Relaxed structures from a DFT study of gaseous Ti(NMe2)2(OH); name: bis(dimethylamido)(hydroxo)titanium

They can include metastable forms and fragments. An ion may have rearranged or come apart. Learned potentials proposed many of the starting structures.

The neutral form of Ti(NMe2)2(OH) (4 C, 13 H, 2 N, 1 O and 1 Ti atoms, doublet), relaxed in ωB97X-D3(BJ):
21
pbc="F F F"
Ti 0.54 0.594 -0.437
C 2.736 -1.281 0.106
N 1.306 -1.04 0.169
C 0.571 -2.169 0.7
H 3.162 -1.472 1.11
H 3.253 -0.406 -0.32
H 2.974 -2.157 -0.529
H -0.513 -1.974 0.682
H 0.748 -3.085 0.103
H 0.857 -2.394 1.747
C -1.971 1.989 -0.954
N -1.305 0.992 -0.135
C -2.171 0.441 0.885
H -1.28 2.392 -1.713
H -2.336 2.842 -0.348
H -2.842 1.564 -1.491
H -3.033 -0.102 0.449
H -2.578 1.234 1.544
H -1.62 -0.264 1.528
O 1.66 1.745 -1.306
H 1.841 2.55 -1.789

The cation of Ti(NMe2)2(OH) (4 C, 13 H, 2 N, 1 O and 1 Ti atoms, charge +1, singlet), relaxed in ωB97X-D3(BJ):
21
pbc="F F F"
Ti -0.078 -0.284 0.943
C -0.82 1.855 -1.081
N -0.93 1.155 0.193
C -2.019 1.659 1.038
H -0.048 1.399 -1.714
H -0.569 2.917 -0.918
H -1.78 1.805 -1.621
H -1.873 2.731 1.25
H -2.049 1.128 2.006
H -2.995 1.522 0.545
C 1.426 -2.558 -0.191
N 1.159 -1.126 -0.081
C 2.028 -0.266 -0.882
H 1.285 -2.888 -1.233
H 0.739 -3.119 0.457
H 2.463 -2.776 0.11
H 1.84 0.8 -0.659
H 1.862 -0.427 -1.96
H 3.085 -0.471 -0.649
O -0.973 -1.413 1.965
H -1.753 -1.643 2.482

The anion of Ti(NMe2)2(OH) (4 C, 13 H, 2 N, 1 O and 1 Ti atoms, charge -1, singlet), relaxed in ωB97X-D3(BJ):
21
pbc="F F F"
Ti 0.633 0.758 -0.463
C 2.773 -1.313 0.103
N 1.371 -0.998 0.079
C 0.559 -2.12 0.466
H 3.129 -1.608 1.119
H 3.372 -0.441 -0.21
H 3.034 -2.155 -0.581
H -0.512 -1.861 0.415
H 0.712 -3.006 -0.194
H 0.771 -2.464 1.507
C -2.214 1.617 -1.107
N -1.313 1.018 -0.161
C -1.977 0.657 1.062
H -1.676 1.894 -2.029
H -2.695 2.544 -0.711
H -3.045 0.934 -1.403
H -2.792 -0.091 0.902
H -2.45 1.53 1.571
H -1.261 0.217 1.777
O 1.652 2.091 -1.371
H 1.931 2.797 -0.772
